Relaxed surfaces of CsRbTc3Mo3Sb3Se3 (P21/m)

Miller indices refer to the conventional cell with roughly a = 9.7 Å, b = 4.5 Å, c = 16.8 Å, beta = 90.2°. A slab's termination, or an adsorbate's site, needn't be the most stable one. Unless it was free, the lattice is the bulk crystal's, which may come from another functional.

A (001) slab (2 Cs, 6 Mo, 2 Rb, 6 Sb, 6 Se and 6 Tc atoms), relaxed in r2SCAN+rVV10:
28
Lattice="4.4975 0 0 0 9.5764 0 0 0 31.0625" pbc="T T F"
Cs 3.373 2.65 8.44
Se 3.373 6.231 8.626
Sb 1.124 9.26 8.882
Tc 1.124 6.763 9.988
Mo 3.373 8.283 10.193
Sb 1.124 4.188 10.936
Mo 3.373 5.816 11.186
Tc 1.124 8.836 11.617
Se 3.373 0.738 11.824
Tc 1.124 6.393 12.588
Mo 3.373 7.909 12.824
Se 3.373 5.48 13.777
Rb 1.124 2.652 14.132
Sb 1.124 8.509 14.35
Sb 3.373 1.359 16.712
Rb 3.373 7.216 16.93
Se 1.124 4.388 17.285
Mo 1.124 1.959 18.238
Tc 3.373 3.475 18.475
Se 1.124 9.13 19.238
Tc 3.373 1.032 19.445
Mo 1.124 4.052 19.876
Sb 3.373 5.68 20.127
Mo 1.124 1.585 20.869
Tc 3.373 3.105 21.075
Sb 3.373 0.608 22.18
Se 1.124 3.637 22.436
Cs 1.124 7.218 22.622

A (101) slab (4 Cs, 12 Mo, 4 Rb, 12 Sb, 12 Se and 12 Tc atoms), relaxed in r2SCAN+rVV10:
56
Lattice="4.4975 0 0 0 19.6821 0 0 0 30.4912" pbc="T T F"
Sb 1.124 8.761 8.165
Se 1.124 18.781 8.21
Cs 1.124 14.642 8.312
Sb 3.373 2.172 8.505
Rb 1.124 5.117 8.699
Se 3.373 11.752 8.817
Tc 3.373 19.325 9.569
Mo 3.373 9.306 9.705
Mo 1.124 1.15 9.793
Tc 1.124 10.819 9.975
Sb 3.373 16.73 10.478
Se 3.373 6.886 10.698
Mo 1.124 18.352 10.749
Tc 1.124 8.369 10.909
Tc 3.373 1.684 11.229
Mo 3.373 11.377 11.392
Se 1.124 3.154 11.493
Sb 1.124 12.993 11.668
Tc 3.373 18.909 12.166
Mo 1.124 0.736 12.427
Mo 3.373 8.897 12.351
Tc 1.124 10.395 12.573
Se 1.124 17.973 13.324
Sb 1.124 7.845 13.618
Rb 3.373 4.923 13.773
Cs 3.373 15.068 13.888
Sb 3.373 1.313 13.961
Se 3.373 10.943 13.959
Se 1.124 3.937 16.532
Sb 1.124 13.567 16.531
Cs 1.124 19.495 16.603
Rb 1.124 9.958 16.718
Sb 3.373 7.036 16.873
Se 3.373 16.59 17.167
Tc 3.373 4.486 17.919
Mo 1.124 5.983 18.141
Mo 3.373 14.145 18.064
Tc 1.124 15.654 18.325
Sb 3.373 1.888 18.823
Se 3.373 11.727 18.998
Mo 1.124 3.504 19.099
Tc 1.124 13.196 19.262
Tc 3.373 6.512 19.582
Mo 3.373 16.211 19.742
Se 1.124 7.995 19.793
Sb 1.124 17.833 20.013
Tc 3.373 4.062 20.516
Mo 3.373 13.73 20.698
Mo 1.124 5.575 20.786
Tc 1.124 15.238 20.922
Se 1.124 3.129 21.674
Rb 3.373 9.763 21.792
Sb 1.124 12.709 21.986
Cs 3.373 0.239 22.18
Sb 3.373 6.12 22.326
Se 3.373 15.782 22.281

A (10-1) slab (4 Cs, 12 Mo, 4 Rb, 12 Sb, 12 Se and 12 Tc atoms), relaxed in r2SCAN+rVV10:
56
Lattice="4.4975 0 0 0 19.3962 0 0 0 30.6647" pbc="T T F"
Sb 3.373 1.673 8.179
Se 3.373 10.998 8.324
Rb 3.373 7.369 8.395
Sb 1.124 14.08 8.541
Cs 3.373 17.212 8.585
Se 1.124 4.663 8.862
Mo 1.124 2.207 9.718
Tc 1.124 11.58 9.676
Mo 3.373 13.091 9.855
Tc 3.373 3.717 10.013
Sb 1.124 9.004 10.663
Se 1.124 19.179 10.669
Tc 3.373 1.249 10.914
Mo 3.373 10.64 10.885
Tc 1.124 13.665 11.277
Mo 1.124 4.257 11.43
Se 3.373 15.138 11.478
Sb 3.373 5.87 11.735
Tc 1.124 11.227 12.278
Mo 1.124 1.767 12.357
Mo 3.373 12.747 12.504
Tc 3.373 3.261 12.597
Se 3.373 10.341 13.478
Sb 3.373 0.7 13.608
Cs 1.124 17.086 13.695
Se 1.124 3.799 13.993
Sb 1.124 13.351 14.017
Rb 1.124 7.512 14.096
Rb 3.373 2.716 16.569
Sb 3.373 16.273 16.648
Se 3.373 6.429 16.672
Cs 3.373 12.538 16.97
Sb 1.124 9.528 17.057
Se 1.124 19.283 17.186
Tc 1.124 6.967 18.067
Mo 1.124 16.877 18.161
Mo 3.373 8.461 18.308
Tc 3.373 18.397 18.386
Sb 1.124 4.358 18.929
Mo 3.373 5.971 19.235
Se 1.124 14.487 19.186
Tc 3.373 15.959 19.388
Tc 1.124 8.979 19.751
Mo 1.124 18.984 19.78
Sb 3.373 1.224 20.001
Se 3.373 10.446 19.996
Tc 1.124 6.511 20.652
Mo 1.124 16.533 20.81
Mo 3.373 8.021 20.947
Tc 3.373 18.045 20.988
Se 3.373 5.565 21.802
Cs 1.124 12.412 22.08
Sb 3.373 15.544 22.123
Rb 1.124 2.859 22.269
Se 1.124 18.626 22.341
Sb 1.124 8.555 22.486

A (100) slab (4 Cs, 12 Mo, 4 Rb, 12 Sb, 12 Se and 12 Tc atoms), relaxed in r2SCAN+rVV10:
56
Lattice="4.4975 0 0 0 17.032 0 0 0 36.7214" pbc="T T F"
Se 1.124 4.911 8.238
Sb 3.373 2.012 9.117
Tc 3.373 4.685 9.668
Sb 3.373 7.398 10.001
Mo 1.124 3.244 10.188
Mo 1.124 5.87 10.619
Cs 3.373 15.991 11.294
Rb 1.124 9.786 11.512
Tc 3.373 3.026 11.709
Tc 3.373 5.617 12.13
Se 1.124 1.625 12.24
Mo 1.124 4.201 12.689
Sb 1.124 13.231 12.783
Se 1.124 6.764 13.098
Se 3.373 10.374 14.105
Sb 3.373 3.925 14.313
Mo 3.373 12.971 14.428
Se 3.373 15.548 14.844
Tc 1.124 11.568 15.001
Tc 1.124 14.167 15.382
Cs 1.124 1.33 15.825
Rb 3.373 7.16 15.844
Mo 3.373 11.326 16.522
Mo 3.373 13.96 16.901
Sb 1.124 9.792 17.114
Tc 1.124 12.523 17.446
Se 1.124 5.028 17.802
Sb 1.124 15.226 17.926
Sb 3.373 2.134 18.796
Se 3.373 12.332 18.919
Tc 3.373 4.837 19.276
Sb 3.373 7.568 19.607
Mo 1.124 3.4 19.821
Mo 1.124 6.034 20.2
Rb 1.124 10.2 20.877
Cs 3.373 16.03 20.896
Tc 3.373 3.193 21.34
Tc 3.373 5.792 21.72
Se 1.124 1.812 21.878
Mo 1.124 4.389 22.293
Sb 1.124 13.435 22.408
Se 1.124 6.986 22.616
Se 3.373 10.596 23.623
Sb 3.373 4.129 23.939
Mo 3.373 13.159 24.032
Se 3.373 15.734 24.482
Tc 1.124 11.743 24.591
Tc 1.124 14.334 25.013
Rb 3.373 7.574 25.209
Cs 1.124 1.369 25.427
Mo 3.373 11.49 26.103
Mo 3.373 14.116 26.533
Sb 1.124 9.962 26.721
Tc 1.124 12.675 27.053
Sb 1.124 15.348 27.604
Se 3.373 12.449 28.483

A (012) slab (6 Cs, 18 Mo, 6 Rb, 18 Sb, 18 Se and 18 Tc atoms), relaxed in r2SCAN+rVV10:
84
Lattice="9.5764 0 0 -0.2916 19.2591 0 0 0 28.6355" pbc="T T F"
Sb 9.121 5.665 8.113
Se 3.955 15.013 8.282
Mo 1.6 15.82 8.773
Tc 6.678 6.389 8.933
Sb 4.144 7.285 8.997
Se 8.783 16.628 9.136
Mo 3.521 17.186 9.514
Cs 2.545 3.827 9.647
Tc 8.592 7.771 9.701
Rb 6.869 13.745 9.765
Sb 0.999 13.347 9.893
Mo 1.21 17.966 9.933
Se 6.143 4.103 10.088
Tc 6.264 8.534 10.109
Cs 7.115 0.573 10.489
Se 3.453 0.199 10.634
Rb 2.458 10.062 10.654
Sb 8.262 10.278 10.66
Tc 3.092 14.928 10.732
Mo 8.205 5.502 10.774
Mo 5.59 6.346 11.24
Tc 0.586 15.744 11.176
Sb 5.232 16.432 11.582
Se 0.544 6.976 11.676
Tc 2.647 17.246 11.991
Mo 7.727 7.895 12.099
Sb 9.236 3.352 12.182
Se 4.064 12.866 12.193
Se 5.264 8.572 12.542
Sb 0.09 18.099 12.485
Mo 1.583 13.601 12.62
Tc 6.654 4.196 12.713
Se 8.727 14.429 13.046
Sb 4.024 4.973 13.066
Mo 3.626 15.102 13.448
Tc 8.666 5.691 13.54
Sb 1.044 11.141 13.825
Cs 2.574 1.602 13.86
Rb 6.872 11.475 13.919
Mo 1.119 15.902 13.882
Se 6.172 1.905 13.963
Tc 6.186 6.464 13.961
Rb 2.412 7.784 14.716
Tc 3.099 12.795 14.674
Se 3.113 17.354 14.672
Mo 8.166 3.357 14.753
Sb 8.241 8.118 14.81
Cs 6.71 17.657 14.776
Tc 0.619 13.568 15.095
Mo 5.659 4.158 15.188
Se 0.558 4.83 15.589
Sb 5.26 14.286 15.57
Tc 2.631 15.063 15.922
Mo 7.701 5.658 16.015
Se 4.021 10.687 16.093
Sb 9.195 1.16 16.151
Se 5.22 6.394 16.443
Mo 1.557 11.364 16.537
Sb 0.048 15.908 16.454
Tc 6.637 2.013 16.644
Se 8.741 12.283 16.96
Sb 4.053 2.827 17.053
Mo 3.694 12.913 17.396
Tc 8.699 3.515 17.459
Tc 6.193 4.331 17.904
Mo 1.079 13.757 17.861
Sb 1.022 8.981 17.976
Rb 6.827 9.197 17.982
Se 5.832 19.06 18.001
Cs 2.169 18.686 18.147
Tc 3.021 10.725 18.526
Se 3.142 15.156 18.548
Mo 8.075 1.293 18.702
Sb 8.286 5.913 18.743
Rb 2.416 5.514 18.87
Tc 0.693 11.488 18.935
Cs 6.74 15.432 18.989
Mo 5.764 2.073 19.121
Se 0.502 2.632 19.5
Sb 5.14 11.974 19.639
Tc 2.607 12.87 19.702
Mo 7.684 3.439 19.863
Se 5.329 4.246 20.354
Sb 0.164 13.594 20.522

A (013) slab (6 Cs, 18 Mo, 6 Rb, 18 Sb, 18 Se and 18 Tc atoms), relaxed in r2SCAN+rVV10:
84
Lattice="9.5764 0 0 -0.2916 21.7267 0 0 0 30.0316" pbc="T T F"
Se 3.931 18.721 8.294
Mo 1.577 19.418 8.936
Se 8.767 20.164 9.44
Rb 6.861 17.319 9.518
Sb 0.993 16.778 9.589
Mo 3.503 20.623 9.914
Sb 9.128 6.682 9.964
Mo 1.197 21.321 10.476
Tc 3.07 18.182 10.693
Tc 6.69 7.248 10.908
Cs 2.548 4.619 11.143
Sb 4.16 8.121 11.139
Cs 7.11 1.284 11.332
Tc 0.569 18.91 11.288
Se 3.446 0.922 11.439
Se 6.143 4.783 11.618
Se 4.031 15.883 11.747
Sb 5.211 19.503 11.809
Tc 8.605 8.454 11.922
Mo 1.556 16.526 12.297
Tc 2.634 20.225 12.363
Mo 8.211 6.019 12.547
Tc 6.281 9.13 12.471
Se 8.702 17.275 12.882
Sb 1.015 13.898 13.017
Sb 0.08 20.981 13.01
Mo 5.602 6.772 13.167
Rb 6.879 14.218 13.212
Rb 2.423 10.468 13.304
Sb 8.292 10.728 13.339
Mo 3.608 17.841 13.388
Sb 9.238 3.639 13.522
Se 0.56 7.291 13.701
Mo 1.105 18.558 13.975
Tc 6.664 4.38 14.215
Tc 3.074 15.35 14.16
Mo 7.745 8.11 14.303
Sb 4.042 5.089 14.714
Tc 0.601 16.044 14.734
Cs 2.576 1.663 14.88
Se 5.268 8.704 14.858
Se 6.179 1.899 15.014
Se 3.106 19.828 15.018
Se 4.017 13.022 15.174
Cs 6.708 20.064 15.151
Tc 8.684 5.683 15.298
Sb 5.243 16.638 15.318
Mo 1.54 13.616 15.728
Tc 2.621 17.346 15.817
Tc 6.211 6.377 15.871
Mo 8.179 3.169 16.057
Se 8.725 14.436 16.331
Sb 0.047 18.088 16.51
Mo 5.677 3.886 16.643
Sb 0.993 10.999 16.693
Rb 6.861 11.258 16.728
Rb 2.406 7.508 16.819
Mo 3.683 14.955 16.864
Sb 9.205 0.746 17.022
Sb 8.27 7.829 17.015
Se 0.583 4.452 17.149
Mo 1.073 15.708 17.484
Tc 3.004 12.597 17.561
Tc 6.651 1.502 17.669
Mo 7.728 5.201 17.735
Tc 0.68 13.273 18.109
Sb 4.073 2.224 18.223
Se 5.253 5.844 18.285
Se 3.142 16.944 18.414
Se 5.839 20.805 18.593
Tc 8.716 2.817 18.744
Cs 2.175 20.443 18.7
Sb 5.124 13.606 18.893
Cs 6.737 17.107 18.889
Tc 2.595 14.479 19.123
Tc 6.214 3.545 19.339
Mo 8.087 0.406 19.555
Mo 5.781 1.104 20.118
Sb 0.157 15.045 20.067
Sb 8.292 4.949 20.442
Rb 2.423 4.408 20.514
Se 0.518 1.563 20.591
Mo 7.708 2.308 21.095
Se 5.354 3.006 21.737

A (112) slab (6 Cs, 18 Mo, 6 Rb, 18 Sb, 18 Se and 18 Tc atoms), relaxed in r2SCAN+rVV10:
84
Lattice="10.5799 0 0 3.5597 18.9295 0 0 0 30.2296" pbc="T T F"
Se 4.574 15.958 8.273
Mo 6.691 14.699 8.842
Se 8.854 13.443 9.286
Sb 5.211 12.531 9.655
Mo 6.34 16.99 9.741
Cs 4.774 2.854 10.017
Sb 7.178 5.911 9.981
Mo 8.456 15.753 10.254
Tc 4.881 15.047 10.679
Tc 9.32 4.553 10.881
Rb 5.717 9.151 10.958
Sb 1.061 3.237 11.103
Se 8.156 18.151 11.119
Tc 7.143 13.729 11.23
Rb 10.695 11.767 11.705
Sb 4.455 17.575 11.658
Se 7.889 2.509 11.788
Tc 8.979 6.815 11.785
Se 13.196 14.224 11.875
Tc 6.759 16.188 12.205
Tc 11.048 5.589 12.308
Mo 4.794 12.895 12.398
Cs 11.445 17.888 12.54
Mo 7.461 4.916 12.613
Sb 9.092 14.864 12.814
Se 7.046 11.658 12.95
Sb 10.934 8.18 13.061
Mo 9.801 3.54 13.193
Sb 3.324 10.694 13.317
Mo 4.403 15.34 13.369
Sb 5.058 4.069 13.716
Se 7.139 7.261 13.675
Cs 2.782 1.072 13.817
Mo 6.657 14.032 13.932
Mo 9.395 6.083 14.206
Tc 2.993 13.271 14.315
Tc 7.4 2.748 14.391
Se 0.928 4.68 14.762
Rb 3.549 7.248 14.752
Sb 9.741 1.357 14.9
Tc 5.224 11.981 14.874
Se 6.226 16.439 14.851
Sb 13.067 15.795 15.329
Se 6.002 0.713 15.378
Tc 7.004 5.171 15.356
Rb 8.679 9.904 15.477
Se 11.299 12.472 15.468
Tc 4.828 14.404 15.838
Tc 9.235 3.881 15.915
Mo 2.833 11.069 16.024
Mo 5.571 3.12 16.298
Cs 9.445 16.08 16.412
Sb 7.17 13.083 16.514
Se 5.089 9.891 16.554
Mo 7.825 1.811 16.86
Sb 8.904 6.458 16.913
Mo 13.007 13.612 17.036
Sb 11.874 8.972 17.169
Se 5.182 5.494 17.28
Sb 3.136 2.288 17.415
Mo 4.767 12.236 17.617
Cs 4.342 18.193 17.69
Mo 7.434 4.257 17.832
Tc 11.76 11.563 17.922
Tc 5.469 0.964 18.024
Se 9.611 2.928 18.354
Tc 3.248 10.337 18.445
Se 4.338 14.643 18.441
Rb 1.532 5.385 18.525
Sb 11.332 18.507 18.571
Tc 5.085 3.423 19
Sb 11.166 13.915 19.127
Se 7.632 17.931 19.111
Rb 6.511 8.001 19.272
Tc 2.908 12.599 19.349
Tc 7.347 2.105 19.551
Mo 3.771 1.399 19.975
Sb 5.05 11.241 20.248
Cs 7.454 14.298 20.213
Mo 5.887 0.162 20.488
Sb 7.017 4.621 20.574
Se 3.374 3.709 20.944
Mo 5.536 2.453 21.387
Se 7.654 1.194 21.957

A (112) slab (10 Cs, 30 Mo, 10 Rb, 30 Sb, 30 Se and 30 Tc atoms), relaxed in r2SCAN+rVV10:
140
Lattice="10.5799 0 0 3.5597 18.9295 0 0 0 37.5541" pbc="T T F"
Se 4.568 15.923 8.269
Mo 6.693 14.673 8.836
Se 8.859 13.419 9.281
Sb 5.215 12.503 9.652
Mo 6.337 16.961 9.73
Cs 4.766 2.851 10.017
Sb 7.163 5.912 9.988
Mo 8.454 15.734 10.24
Tc 4.883 15.016 10.678
Tc 9.304 4.558 10.886
Rb 5.749 9.153 10.947
Sb 1.051 3.246 11.102
Se 8.152 18.133 11.104
Tc 7.148 13.707 11.228
Rb 10.687 11.742 11.739
Sb 4.45 17.546 11.651
Se 7.884 2.512 11.797
Tc 8.968 6.821 11.789
Se 13.204 14.183 11.883
Tc 6.759 16.164 12.198
Tc 11.035 5.596 12.305
Mo 4.812 12.869 12.392
Cs 11.446 17.891 12.546
Mo 7.45 4.921 12.622
Sb 9.102 14.852 12.801
Se 7.065 11.637 12.96
Sb 10.922 8.188 13.062
Mo 9.798 3.552 13.203
Sb 3.354 10.673 13.328
Mo 4.409 15.315 13.359
Sb 5.053 4.052 13.727
Se 7.138 7.279 13.689
Cs 2.779 1.06 13.79
Mo 6.673 14.018 13.917
Mo 9.387 6.1 14.211
Tc 3.001 13.221 14.337
Tc 7.405 2.761 14.397
Rb 3.644 7.249 14.648
Se 0.929 4.697 14.762
Se 6.236 16.415 14.841
Sb 9.737 1.376 14.915
Tc 5.238 11.956 14.896
Sb 13.067 15.738 15.316
Se 6.009 0.727 15.4
Tc 7 5.181 15.352
Se 11.296 12.386 15.504
Rb 8.699 9.906 15.595
Tc 4.825 14.371 15.849
Tc 9.235 3.908 15.917
Mo 2.906 11.087 16.047
Mo 5.569 3.131 16.314
Cs 9.467 16.116 16.36
Sb 7.179 13.089 16.495
Se 5.141 9.856 16.602
Mo 7.833 1.838 16.881
Sb 8.89 6.462 16.92
Sb 12.026 8.91 16.988
Mo 13.069 13.531 17.011
Se 5.19 5.517 17.303
Sb 3.145 2.264 17.392
Cs 4.417 18.181 17.514
Mo 4.755 12.241 17.575
Mo 7.421 4.281 17.845
Tc 5.498 0.998 18.042
Tc 11.666 11.443 17.994
Rb 1.698 5.454 18.24
Se 9.609 2.976 18.392
Se 4.314 14.637 18.491
Tc 3.322 10.188 18.561
Sb 11.387 18.563 18.58
Tc 5.082 3.409 18.993
Sb 11.157 13.963 18.974
Se 7.65 17.889 19.064
Se 9.375 10.621 19.162
Rb 6.706 8.142 19.314
Tc 2.906 12.599 19.512
Tc 7.318 2.153 19.56
Mo 11.563 9.316 19.709
Mo 3.649 1.356 19.979
Cs 7.546 14.346 20.04
Sb 5.259 11.333 20.162
Se 3.214 8.08 20.251
Mo 5.915 0.066 20.543
Sb 6.958 4.687 20.566
Sb 10.094 7.135 20.635
Mo 11.151 11.759 20.673
Se 3.263 3.741 20.952
Sb 1.225 0.508 21.059
Mo 2.835 10.466 21.24
Cs 13.077 16.41 21.194
Mo 5.498 2.51 21.507
Tc 9.749 9.689 21.637
Tc 7.139 18.156 21.705
Rb 10.285 3.691 21.959
Se 7.688 1.211 22.05
Tc 11.984 8.416 22.202
Se 12.975 12.869 22.154
Sb 9.476 16.788 22.238
Sb 9.247 12.221 22.639
Tc 3.166 1.641 22.658
Se 5.728 16.111 22.714
Se 7.475 8.9 22.793
Rb 4.76 6.348 22.906
Tc 5.403 0.376 23.217
Tc 11.579 10.836 23.157
Mo 9.597 7.497 23.343
Mo 5.291 18.509 23.637
Sb 3.351 9.545 23.828
Cs 5.626 12.537 23.764
Se 1.266 6.318 23.865
Sb 5.05 2.924 24.226
Mo 7.555 17.211 24.195
Mo 9.186 10.045 24.351
Sb 8.062 5.409 24.492
Se 1.339 1.96 24.594
Sb 13.441 17.674 24.753
Mo 11.534 8.676 24.932
Cs 11.097 14.636 25.008
Mo 3.592 0.728 25.163
Tc 7.949 8.001 25.249
Tc 5.205 16.362 25.356
Se 9.339 18.343 25.672
Rb 8.297 1.854 25.815
Tc 10.016 6.776 25.765
Se 11.1 11.085 25.757
Sb 7.514 14.981 25.903
Tc 4.816 18.819 26.326
Sb 7.353 10.351 26.452
Se 3.812 14.394 26.45
Rb 2.655 4.444 26.607
Tc 9.68 9.039 26.668
Tc 7.081 17.51 26.876
Mo 3.509 16.793 27.314
Cs 3.638 10.745 27.537
Sb 11.821 7.685 27.566
Mo 5.627 15.565 27.824
Sb 3.189 1.094 27.902
Se 10.125 0.177 28.273
Mo 5.271 17.854 28.718
Se 7.396 16.603 29.285
